Relaxed structures from a DFT study of O at the Σ11 (332)[1-10] symmetric tilt grain boundary in bcc Mo

They can include metastable forms and reference structures, such as a clean host or a free molecule. Learned potentials proposed many of the starting structures, and made any amorphous part.

A periodic cell (Mo151O), relaxed in r2SCAN with the first 24 atoms held:
152
Lattice="8.9117 5.225 0 -8.9117 5.225 0 0 0 25.9668" pbc="T T T"
Mo 0 1.098 0.653
Mo -4.456 6.323 0.653
Mo 0 6.323 0.653
Mo 4.456 6.323 0.653
Mo -6.684 4.911 0.96
Mo -2.228 4.911 0.96
Mo 2.228 4.911 0.96
Mo 6.684 4.911 0.96
Mo -4.456 3.46 1.868
Mo 0 3.46 1.868
Mo 4.456 3.46 1.868
Mo 0 8.685 1.868
Mo 0 0.848 24.099
Mo -4.456 6.073 24.099
Mo 0 6.073 24.099
Mo 4.456 6.073 24.099
Mo -2.228 2.299 25.007
Mo 2.228 2.299 25.007
Mo -2.228 7.524 25.007
Mo 2.228 7.524 25.007
Mo -4.456 3.711 25.314
Mo 0 3.711 25.314
Mo 4.456 3.711 25.314
Mo 0 8.936 25.314
Mo -2.225 2.028 2.458
Mo 2.23 2.026 2.457
Mo -2.226 7.253 2.46
Mo 2.231 7.251 2.455
Mo 0.006 0.584 3.154
Mo -4.451 5.809 3.155
Mo 0.007 5.809 3.154
Mo 4.462 5.809 3.154
Mo -6.676 4.397 3.791
Mo -2.223 4.4 3.791
Mo 2.239 4.401 3.796
Mo 6.686 4.4 3.795
Mo -4.448 2.961 4.499
Mo 0.011 2.968 4.502
Mo 4.46 2.967 4.503
Mo 0.011 8.19 4.5
Mo -2.214 1.544 5.149
Mo -2.215 6.769 5.148
Mo 2.24 1.545 5.151
Mo 2.239 6.764 5.154
Mo 0.013 0.113 5.825
Mo -4.443 5.341 5.83
Mo 0.013 5.335 5.83
Mo 4.469 5.332 5.845
Mo -6.665 3.915 6.504
Mo -2.215 3.912 6.5
Mo 2.247 3.912 6.509
Mo -2.216 9.138 6.495
Mo 0.024 2.486 7.176
Mo -4.441 7.712 7.186
Mo 0.021 7.707 7.176
Mo 4.471 7.703 7.164
Mo -2.208 6.283 7.849
Mo -6.67 6.285 7.852
Mo 2.25 6.271 7.861
Mo 6.703 6.275 7.855
Mo -4.435 4.869 8.501
Mo 0.034 4.853 8.508
Mo 4.475 4.854 8.533
Mo 0.021 10.076 8.497
Mo -2.201 3.421 9.195
Mo 2.281 3.45 9.248
Mo -2.228 8.645 9.195
Mo 2.257 8.637 9.2
Mo 0.024 2.014 9.831
Mo 0.049 7.219 9.841
Mo 4.457 7.231 9.81
Mo -4.449 7.288 9.857
Mo -6.656 5.799 10.549
Mo -2.201 5.805 10.521
Mo 2.292 5.745 10.631
Mo 6.7 5.771 10.551
Mo -4.427 4.338 11.089
Mo 0.025 4.374 11.118
Mo 0.074 9.563 11.089
Mo -2.24 8.181 11.93
Mo -2.211 3.012 11.992
Mo 2.287 8.119 12.057
O 5.731 4.896 12.184
Mo -0.032 1.488 12.3
Mo -4.413 6.664 12.299
Mo 4.55 6.671 12.262
Mo -0.013 6.754 12.348
Mo 2.219 2.818 12.428
Mo 4.298 4.107 13.419
Mo -4.465 4.142 13.607
Mo 0.008 4.147 13.624
Mo 0.008 9.355 13.617
Mo -2.229 5.564 13.926
Mo 6.705 5.529 13.969
Mo -6.699 5.564 13.97
Mo 2.208 5.603 13.978
Mo -0.003 1.784 14.823
Mo -4.49 7.034 14.808
Mo 4.423 7.022 14.781
Mo -0.026 7.008 14.861
Mo -2.237 3.193 15.41
Mo 2.213 3.205 15.442
Mo -2.273 8.427 15.4
Mo 2.214 8.432 15.433
Mo -0.02 4.646 16.129
Mo -4.464 4.652 16.109
Mo 4.432 4.654 16.055
Mo -0.014 9.872 16.128
Mo 6.662 6.059 16.742
Mo -6.697 6.057 16.763
Mo -2.255 6.059 16.755
Mo 2.22 6.058 16.756
Mo -4.473 7.494 17.448
Mo -0.016 2.261 17.465
Mo -0.02 7.491 17.466
Mo 4.444 7.482 17.453
Mo -2.244 3.687 18.109
Mo 2.22 3.691 18.112
Mo -2.255 8.919 18.095
Mo 2.219 8.91 18.115
Mo -4.468 5.113 18.791
Mo -0.013 5.114 18.794
Mo 4.443 5.113 18.787
Mo -0.015 10.34 18.793
Mo 2.218 1.315 19.465
Mo -2.243 6.541 19.463
Mo 2.217 6.541 19.465
Mo 6.668 6.537 19.463
Mo -4.466 2.739 20.134
Mo -0.012 2.739 20.136
Mo 4.448 2.74 20.134
Mo -0.015 7.967 20.135
Mo -6.692 4.169 20.818
Mo -2.237 4.167 20.816
Mo 2.219 4.167 20.818
Mo 6.674 4.166 20.816
Mo -0.009 0.365 21.467
Mo -4.464 5.589 21.466
Mo -0.009 5.59 21.467
Mo 4.445 5.589 21.466
Mo -2.234 1.793 22.173
Mo 2.223 1.794 22.175
Mo -2.232 7.019 22.176
Mo 2.223 7.02 22.174
Mo -4.461 3.201 22.813
Mo -0.007 3.201 22.815
Mo 4.449 3.201 22.814
Mo -0.005 8.427 22.814
Mo -6.687 4.647 23.508
Mo -2.231 4.646 23.508
Mo 2.224 4.647 23.508
Mo 6.68 4.646 23.507

A periodic cell (Mo152O), relaxed in r2SCAN with the first 24 atoms held:
153
Lattice="8.9117 5.225 0 -8.9117 5.225 0 0 0 25.9668" pbc="T T T"
Mo 0 1.098 0.653
Mo -4.456 6.323 0.653
Mo 0 6.323 0.653
Mo 4.456 6.323 0.653
Mo -6.684 4.911 0.96
Mo -2.228 4.911 0.96
Mo 2.228 4.911 0.96
Mo 6.684 4.911 0.96
Mo -4.456 3.46 1.868
Mo 0 3.46 1.868
Mo 4.456 3.46 1.868
Mo 0 8.685 1.868
Mo 0 0.848 24.099
Mo -4.456 6.073 24.099
Mo 0 6.073 24.099
Mo 4.456 6.073 24.099
Mo -2.228 2.299 25.007
Mo 2.228 2.299 25.007
Mo -2.228 7.524 25.007
Mo 2.228 7.524 25.007
Mo -4.456 3.711 25.314
Mo 0 3.711 25.314
Mo 4.456 3.711 25.314
Mo 0 8.936 25.314
Mo -2.229 2.025 2.442
Mo 2.228 2.024 2.443
Mo -2.229 7.251 2.445
Mo 2.228 7.251 2.446
Mo 0.001 0.583 3.141
Mo -4.455 5.808 3.144
Mo 0.001 5.807 3.143
Mo 4.457 5.809 3.144
Mo -6.682 4.397 3.775
Mo -2.228 4.395 3.775
Mo 2.23 4.395 3.775
Mo 6.683 4.397 3.774
Mo -4.453 2.963 4.482
Mo 0 2.959 4.478
Mo 4.453 2.963 4.482
Mo 0 8.189 4.477
Mo -2.222 1.539 5.133
Mo 2.228 1.54 5.133
Mo -2.229 6.763 5.126
Mo 2.234 6.763 5.126
Mo 0.001 0.111 5.801
Mo -4.454 5.333 5.806
Mo 0.001 5.331 5.799
Mo 4.457 5.332 5.805
Mo -2.225 3.902 6.477
Mo 2.23 3.901 6.476
Mo -2.23 9.13 6.47
Mo 2.235 9.131 6.471
Mo -4.458 7.702 7.149
Mo 0.005 7.703 7.126
Mo 4.466 7.703 7.149
Mo 0.004 2.475 7.168
Mo -6.675 6.269 7.827
Mo -2.234 6.269 7.821
Mo 2.239 6.268 7.822
Mo 6.678 6.269 7.828
Mo 0.005 4.854 8.447
Mo 0.004 10.084 8.432
Mo -4.45 4.848 8.478
Mo 4.46 4.847 8.478
Mo -2.218 3.41 9.192
Mo 2.227 3.41 9.193
Mo -2.238 8.63 9.155
Mo 2.248 8.631 9.155
Mo 0.003 1.971 9.787
Mo -4.463 7.223 9.819
Mo 0.004 7.227 9.764
Mo 4.47 7.224 9.82
Mo -6.687 5.781 10.525
Mo -2.235 5.797 10.517
Mo 2.245 5.797 10.518
Mo 6.695 5.78 10.523
Mo 0.004 4.52 10.995
Mo 0.006 9.441 10.982
Mo -4.452 4.338 11.087
Mo 4.462 4.338 11.086
Mo -2.249 8.138 12.024
Mo 2.256 8.139 12.022
Mo -2.273 2.866 12.152
O 0.003 2.925 12.192
Mo 2.283 2.862 12.159
Mo -4.462 6.726 12.33
Mo 4.468 6.728 12.332
Mo 0.004 6.774 12.328
Mo -0.001 0.958 12.38
Mo -4.424 4.171 13.626
Mo 4.423 4.172 13.624
Mo 0 4.294 13.671
Mo 0.001 9.267 13.661
Mo -6.66 5.578 14.033
Mo -2.225 5.611 14.043
Mo 2.227 5.612 14.046
Mo 6.661 5.578 14.036
Mo -4.461 7.035 14.849
Mo 4.461 7.035 14.85
Mo 0.001 1.768 14.891
Mo 0 7.029 14.891
Mo -2.21 3.217 15.452
Mo 2.212 3.217 15.452
Mo -2.244 8.448 15.465
Mo 2.244 8.45 15.466
Mo -4.448 4.661 16.153
Mo 0.001 4.659 16.181
Mo 4.45 4.661 16.154
Mo 0.002 9.883 16.183
Mo -6.675 6.066 16.796
Mo -2.235 6.07 16.797
Mo 2.235 6.07 16.797
Mo 6.674 6.066 16.795
Mo 0.001 2.273 17.491
Mo -4.46 7.502 17.491
Mo 0.002 7.5 17.508
Mo 4.462 7.502 17.491
Mo -2.227 3.693 18.148
Mo 2.227 3.693 18.148
Mo -2.233 8.923 18.149
Mo 2.233 8.923 18.149
Mo -4.453 5.121 18.823
Mo 0.001 5.123 18.83
Mo 4.454 5.121 18.823
Mo 0.001 10.35 18.824
Mo -2.228 1.321 19.493
Mo 2.227 1.321 19.492
Mo -2.231 6.546 19.493
Mo 2.231 6.547 19.493
Mo -4.456 2.745 20.162
Mo -0.001 2.742 20.162
Mo 4.455 2.745 20.161
Mo -0.001 7.973 20.166
Mo -6.683 4.172 20.839
Mo -2.229 4.17 20.84
Mo 2.229 4.17 20.84
Mo 6.683 4.172 20.839
Mo -0.001 0.366 21.487
Mo -4.458 5.593 21.484
Mo -0.001 5.592 21.485
Mo 4.454 5.592 21.485
Mo -2.229 1.797 22.192
Mo 2.229 1.797 22.192
Mo -2.228 7.023 22.192
Mo 2.229 7.022 22.192
Mo -4.457 3.204 22.825
Mo -0.001 3.204 22.827
Mo 4.455 3.204 22.826
Mo -0.001 8.427 22.825
Mo -6.684 4.648 23.521
Mo -2.229 4.649 23.521
Mo 2.227 4.649 23.521
Mo 6.683 4.648 23.522

A periodic cell (Mo152O), relaxed in r2SCAN with the first 24 atoms held:
153
Lattice="8.9117 5.225 0 -8.9117 5.225 0 0 0 25.9668" pbc="T T T"
Mo 0 1.098 0.653
Mo -4.456 6.323 0.653
Mo 0 6.323 0.653
Mo 4.456 6.323 0.653
Mo -6.684 4.911 0.96
Mo -2.228 4.911 0.96
Mo 2.228 4.911 0.96
Mo 6.684 4.911 0.96
Mo -4.456 3.46 1.868
Mo 0 3.46 1.868
Mo 4.456 3.46 1.868
Mo 0 8.685 1.868
Mo 0 0.848 24.099
Mo -4.456 6.073 24.099
Mo 0 6.073 24.099
Mo 4.456 6.073 24.099
Mo -2.228 2.299 25.007
Mo 2.228 2.299 25.007
Mo -2.228 7.524 25.007
Mo 2.228 7.524 25.007
Mo -4.456 3.711 25.314
Mo 0 3.711 25.314
Mo 4.456 3.711 25.314
Mo 0 8.936 25.314
Mo -2.229 2.028 2.447
Mo 2.227 2.023 2.444
Mo -2.226 7.252 2.445
Mo 2.228 7.255 2.445
Mo -0.001 0.585 3.144
Mo -4.454 5.807 3.141
Mo 0.005 5.808 3.139
Mo 4.459 5.811 3.143
Mo -6.683 4.394 3.776
Mo -2.224 4.398 3.776
Mo 2.229 4.402 3.767
Mo 6.687 4.4 3.775
Mo -4.456 2.966 4.486
Mo 0.002 2.968 4.485
Mo 4.458 2.968 4.476
Mo 0.001 8.19 4.484
Mo -2.225 1.55 5.136
Mo 2.231 1.538 5.121
Mo -2.212 6.763 5.116
Mo 2.232 6.768 5.129
Mo -0.004 0.112 5.807
Mo -4.45 5.332 5.8
Mo -0.001 5.341 5.812
Mo 4.465 5.341 5.801
Mo -2.225 3.916 6.486
Mo 2.232 3.909 6.466
Mo -2.217 9.139 6.476
Mo 2.217 9.132 6.484
Mo -0.007 2.481 7.146
Mo -4.404 7.689 7.095
Mo -0.002 7.705 7.152
Mo 4.452 7.712 7.152
Mo -6.683 6.254 7.797
Mo -2.224 6.276 7.818
Mo 2.227 6.294 7.823
Mo 6.683 6.294 7.833
Mo -4.472 4.853 8.472
Mo -0.019 4.881 8.496
Mo 4.473 4.869 8.462
Mo -0.013 10.101 8.497
Mo 2.405 3.338 8.997
Mo -2.272 3.419 9.192
Mo 2.198 8.646 9.183
Mo -2.229 8.662 9.17
Mo -0.022 2.024 9.831
Mo -4.462 7.233 9.781
Mo 4.435 7.244 9.822
Mo -0.042 7.276 9.853
O 1.034 4.086 10.17
Mo 2.181 5.816 10.538
Mo 6.661 5.815 10.546
Mo -2.327 5.851 10.527
Mo -6.71 5.821 10.552
Mo -4.523 4.35 11.09
Mo 4.433 4.356 11.068
Mo -0.019 9.612 11.106
Mo -0.435 4.441 11.374
Mo -2.28 8.205 12.011
Mo 2.189 8.174 12.006
Mo -2.367 2.879 12.129
Mo -0.024 1.506 12.331
Mo -4.488 6.719 12.318
Mo 4.348 6.699 12.327
Mo -0.057 6.8 12.377
Mo 2.232 2.797 12.783
Mo -4.469 4.165 13.626
Mo 4.409 4.167 13.614
Mo -0.03 9.373 13.644
Mo 0.029 4.149 13.739
Mo -6.702 5.565 14.022
Mo -2.224 5.562 13.976
Mo 6.654 5.557 13.985
Mo 2.215 5.663 14.041
Mo -4.447 7.017 14.847
Mo 4.474 7.032 14.848
Mo -0.021 1.762 14.878
Mo -0.016 7.014 14.9
Mo -2.223 3.217 15.459
Mo 2.237 3.193 15.496
Mo -2.25 8.436 15.45
Mo 2.223 8.441 15.453
Mo -4.46 4.659 16.144
Mo 4.455 4.658 16.149
Mo -0.008 4.657 16.203
Mo -0.008 9.875 16.157
Mo -6.685 6.054 16.799
Mo -2.242 6.066 16.8
Mo 2.234 6.066 16.802
Mo 6.674 6.063 16.799
Mo -0.002 2.264 17.505
Mo -4.459 7.494 17.496
Mo -0.007 7.496 17.504
Mo 4.456 7.496 17.489
Mo -2.237 3.691 18.148
Mo -2.236 8.919 18.143
Mo 2.225 8.913 18.147
Mo 2.229 3.689 18.159
Mo -4.461 5.115 18.821
Mo -0.002 5.118 18.834
Mo 4.454 5.119 18.824
Mo -0.001 10.341 18.823
Mo -2.234 1.317 19.494
Mo 2.227 1.316 19.499
Mo -2.233 6.542 19.495
Mo 2.227 6.547 19.494
Mo -4.46 2.741 20.162
Mo -0.007 2.74 20.163
Mo 4.458 2.74 20.163
Mo -0.005 7.969 20.165
Mo -6.686 4.171 20.841
Mo -2.232 4.169 20.84
Mo 2.227 4.168 20.84
Mo 6.682 4.168 20.838
Mo -0.004 0.365 21.485
Mo -4.459 5.589 21.485
Mo -0.003 5.59 21.487
Mo 4.451 5.589 21.486
Mo -2.23 1.794 22.192
Mo 2.227 1.797 22.193
Mo -2.229 7.021 22.195
Mo 2.227 7.021 22.192
Mo -4.458 3.202 22.825
Mo -0.003 3.202 22.826
Mo 4.455 3.202 22.826
Mo -0.003 8.428 22.825
Mo -6.685 4.647 23.52
Mo -2.229 4.646 23.522
Mo 2.226 4.647 23.526
Mo 6.682 4.648 23.522

A periodic cell (Mo151O), relaxed in r2SCAN with the first 24 atoms held:
152
Lattice="8.9117 5.225 0 -8.9117 5.225 0 0 0 25.9668" pbc="T T T"
Mo 0 1.098 0.653
Mo -4.456 6.323 0.653
Mo 0 6.323 0.653
Mo 4.456 6.323 0.653
Mo -6.684 4.911 0.96
Mo -2.228 4.911 0.96
Mo 2.228 4.911 0.96
Mo 6.684 4.911 0.96
Mo -4.456 3.46 1.868
Mo 0 3.46 1.868
Mo 4.456 3.46 1.868
Mo 0 8.685 1.868
Mo 0 0.848 24.099
Mo -4.456 6.073 24.099
Mo 0 6.073 24.099
Mo 4.456 6.073 24.099
Mo -2.228 2.299 25.007
Mo 2.228 2.299 25.007
Mo -2.228 7.524 25.007
Mo 2.228 7.524 25.007
Mo -4.456 3.711 25.314
Mo 0 3.711 25.314
Mo 4.456 3.711 25.314
Mo 0 8.936 25.314
Mo -2.226 2.008 2.454
Mo 2.235 2.01 2.462
Mo -2.229 7.234 2.462
Mo 2.232 7.232 2.454
Mo 0.006 0.561 3.159
Mo -4.452 5.786 3.161
Mo 0.009 5.785 3.157
Mo 4.464 5.783 3.158
Mo -6.676 4.366 3.793
Mo -2.219 4.364 3.792
Mo 2.236 4.364 3.796
Mo 6.695 4.366 3.795
Mo -4.448 2.933 4.5
Mo 0.01 2.925 4.499
Mo 4.465 2.924 4.515
Mo 0.009 8.152 4.498
Mo -2.214 6.719 5.146
Mo -2.213 1.495 5.158
Mo 2.24 1.495 5.158
Mo 2.245 6.722 5.154
Mo 0.023 0.06 5.838
Mo -4.443 5.286 5.84
Mo 0.015 5.279 5.832
Mo 4.471 5.281 5.818
Mo 2.247 3.841 6.506
Mo -2.209 3.852 6.499
Mo -2.209 9.066 6.509
Mo 2.237 9.083 6.504
Mo 0.031 2.409 7.181
Mo -4.439 7.635 7.183
Mo 0.022 7.633 7.164
Mo 4.476 7.655 7.169
Mo -6.633 6.218 7.906
Mo -2.228 6.192 7.851
Mo 2.25 6.197 7.85
Mo 6.711 6.203 7.854
Mo -4.446 4.818 8.513
Mo 0.042 4.758 8.5
Mo 4.463 4.779 8.453
Mo 0.008 9.996 8.502
Mo -2.198 3.336 9.193
Mo -2.205 8.525 9.199
Mo 2.256 8.551 9.198
Mo 2.289 3.311 9.268
Mo 0.029 1.909 9.824
Mo 0.075 7.112 9.791
Mo 4.48 7.098 9.785
Mo 2.279 5.635 10.638
Mo -2.228 5.674 10.556
Mo 6.688 5.711 10.605
Mo -6.688 5.612 10.706
O -3.21 7.581 10.821
Mo 4.537 4.112 10.887
Mo -4.425 4.145 10.986
Mo 0.007 4.239 11.032
Mo -0.002 9.443 11.013
Mo -4.607 6.684 12.025
Mo -0.032 1.468 12.305
Mo -0.01 6.695 12.293
Mo 4.449 6.69 12.275
Mo -2.239 2.875 12.517
Mo 2.215 8.085 12.542
Mo 2.179 2.868 12.576
Mo -2.203 8.072 12.606
Mo -4.497 4.308 13.511
Mo 4.406 4.296 13.45
Mo -0.039 4.269 13.56
Mo -0.015 9.492 13.551
Mo -2.279 5.699 14.037
Mo -6.708 5.702 14.07
Mo 2.201 5.703 14.07
Mo 6.661 5.689 14.07
Mo -4.491 7.145 14.691
Mo -0.029 1.906 14.8
Mo -0.02 7.128 14.8
Mo 4.439 7.139 14.769
Mo -2.264 3.311 15.417
Mo 2.215 3.308 15.414
Mo -2.267 8.533 15.405
Mo 2.211 8.534 15.423
Mo -4.479 4.746 16.103
Mo -0.027 4.74 16.126
Mo 4.432 4.731 16.102
Mo -0.023 9.957 16.129
Mo -2.265 6.153 16.747
Mo 2.213 6.147 16.767
Mo 6.657 6.146 16.766
Mo -6.695 6.151 16.758
Mo -4.477 7.571 17.444
Mo 4.437 7.569 17.449
Mo -0.021 2.346 17.456
Mo -0.023 7.572 17.456
Mo -2.25 3.763 18.117
Mo 2.212 3.759 18.116
Mo -2.253 8.983 18.116
Mo 2.213 8.986 18.118
Mo -4.473 5.181 18.791
Mo -0.02 5.184 18.792
Mo 4.438 5.179 18.791
Mo -0.015 10.407 18.796
Mo -2.245 1.376 19.47
Mo 2.212 1.376 19.469
Mo -2.246 6.601 19.468
Mo 2.213 6.601 19.47
Mo -4.47 2.789 20.134
Mo -0.015 2.79 20.137
Mo 4.439 2.789 20.135
Mo -0.014 8.015 20.137
Mo -6.696 4.212 20.82
Mo -2.24 4.213 20.818
Mo 2.215 4.213 20.817
Mo 6.671 4.212 20.816
Mo -0.012 0.399 21.471
Mo -4.468 5.623 21.468
Mo -0.011 5.624 21.47
Mo 4.444 5.622 21.471
Mo -2.236 1.824 22.174
Mo 2.22 1.825 22.174
Mo -2.236 7.05 22.174
Mo 2.221 7.049 22.175
Mo -4.463 3.222 22.814
Mo -0.008 3.222 22.814
Mo 4.449 3.222 22.813
Mo -0.009 8.448 22.815
Mo -6.688 4.663 23.508
Mo -2.233 4.663 23.508
Mo 2.223 4.662 23.51
Mo 6.679 4.663 23.51

A periodic cell (Mo151O), relaxed in r2SCAN with the first 24 atoms held:
152
Lattice="8.9117 5.225 0 -8.9117 5.225 0 0 0 25.9668" pbc="T T T"
Mo 0 1.098 0.653
Mo -4.456 6.323 0.653
Mo 0 6.323 0.653
Mo 4.456 6.323 0.653
Mo -6.684 4.911 0.96
Mo -2.228 4.911 0.96
Mo 2.228 4.911 0.96
Mo 6.684 4.911 0.96
Mo -4.456 3.46 1.868
Mo 0 3.46 1.868
Mo 4.456 3.46 1.868
Mo 0 8.685 1.868
Mo 0 0.848 24.099
Mo -4.456 6.073 24.099
Mo 0 6.073 24.099
Mo 4.456 6.073 24.099
Mo -2.228 2.299 25.007
Mo 2.228 2.299 25.007
Mo -2.228 7.524 25.007
Mo 2.228 7.524 25.007
Mo -4.456 3.711 25.314
Mo 0 3.711 25.314
Mo 4.456 3.711 25.314
Mo 0 8.936 25.314
Mo -2.229 2.025 2.45
Mo 2.228 2.026 2.45
Mo -2.229 7.248 2.451
Mo 2.227 7.25 2.452
Mo 0 0.583 3.149
Mo -4.458 5.806 3.148
Mo 0.002 5.807 3.148
Mo 4.455 5.806 3.148
Mo -6.684 4.396 3.781
Mo -2.227 4.393 3.785
Mo 2.228 4.395 3.781
Mo 6.685 4.396 3.782
Mo -4.455 2.961 4.492
Mo -0.001 2.961 4.49
Mo 4.46 2.965 4.489
Mo -0.004 8.19 4.489
Mo -2.227 1.534 5.14
Mo 2.227 1.539 5.141
Mo -2.227 6.762 5.135
Mo 2.234 6.764 5.141
Mo 0.003 0.107 5.818
Mo -4.459 5.331 5.814
Mo 0.006 5.331 5.816
Mo 4.455 5.331 5.817
Mo -2.225 3.904 6.49
Mo 2.228 3.901 6.487
Mo -2.225 9.131 6.498
Mo 2.231 9.126 6.486
Mo -4.46 7.702 7.148
Mo 0.01 7.701 7.146
Mo 0.001 2.477 7.164
Mo 4.463 7.704 7.166
Mo -6.689 6.265 7.846
Mo -2.226 6.268 7.824
Mo 2.239 6.265 7.845
Mo 6.686 6.272 7.837
Mo -4.461 4.844 8.484
Mo 0.012 4.845 8.484
Mo 4.451 4.851 8.491
Mo 0.015 10.074 8.491
Mo -2.223 3.414 9.201
Mo 2.228 3.409 9.2
Mo -2.224 8.646 9.174
Mo 2.237 8.633 9.2
Mo 0.003 1.996 9.834
Mo -4.472 7.238 9.786
Mo 0.024 7.238 9.785
Mo 4.463 7.221 9.834
Mo -2.225 5.791 10.462
Mo 6.689 5.768 10.522
Mo -6.664 5.782 10.584
Mo 2.22 5.78 10.583
Mo -4.478 4.339 11.095
Mo 0.031 4.34 11.094
Mo 4.464 4.331 11.076
Mo 0.003 9.558 11.077
Mo 2.269 2.848 12.068
Mo -2.224 2.915 12.052
Mo 2.197 8.074 12.066
Mo -0.024 1.49 12.332
Mo -4.237 6.742 12.31
Mo -0.211 6.74 12.306
Mo 4.487 6.714 12.333
O -2.223 6.773 12.334
Mo 4.487 4.146 13.625
Mo -4.469 4.171 13.622
Mo 0.02 4.173 13.622
Mo -0.022 9.373 13.626
Mo -6.686 5.579 13.951
Mo 2.239 5.577 13.951
Mo 6.689 5.611 14.034
Mo -2.223 5.606 14.085
Mo 0.006 1.811 14.84
Mo 4.458 7.036 14.841
Mo -4.496 7.042 14.861
Mo 0.046 7.043 14.861
Mo 2.23 3.234 15.438
Mo 2.233 8.457 15.437
Mo -2.224 3.227 15.452
Mo -2.223 8.451 15.47
Mo -4.46 4.667 16.141
Mo 0.012 4.667 16.141
Mo 4.454 4.669 16.132
Mo 0.01 9.894 16.132
Mo -6.691 6.073 16.775
Mo -2.225 6.076 16.777
Mo 2.24 6.073 16.776
Mo 6.686 6.082 16.779
Mo 0.006 2.279 17.478
Mo -4.459 7.505 17.485
Mo 0.01 7.504 17.484
Mo 4.458 7.504 17.478
Mo -2.226 3.702 18.13
Mo 2.23 3.7 18.134
Mo -2.225 8.928 18.122
Mo 2.229 8.926 18.133
Mo -4.455 5.127 18.808
Mo 0.003 5.127 18.808
Mo 4.458 5.126 18.808
Mo 0.002 10.351 18.808
Mo -2.226 1.323 19.48
Mo 2.227 1.325 19.48
Mo -2.226 6.549 19.484
Mo 2.231 6.549 19.48
Mo -4.455 2.748 20.149
Mo 0 2.748 20.15
Mo 4.458 2.751 20.152
Mo -0.001 7.975 20.152
Mo -6.682 4.174 20.829
Mo -2.227 4.174 20.829
Mo 2.229 4.174 20.829
Mo 6.685 4.175 20.831
Mo 0.001 0.37 21.477
Mo -4.458 5.594 21.478
Mo 0.001 5.594 21.477
Mo 4.454 5.596 21.477
Mo -2.227 1.799 22.183
Mo 2.229 1.799 22.184
Mo -2.227 7.024 22.184
Mo 2.229 7.024 22.184
Mo -4.456 3.205 22.82
Mo 0 3.205 22.82
Mo 4.455 3.204 22.821
Mo 0.001 8.429 22.821
Mo -6.685 4.649 23.516
Mo 2.228 4.649 23.515
Mo 6.683 4.65 23.514
Mo -2.228 4.65 23.514
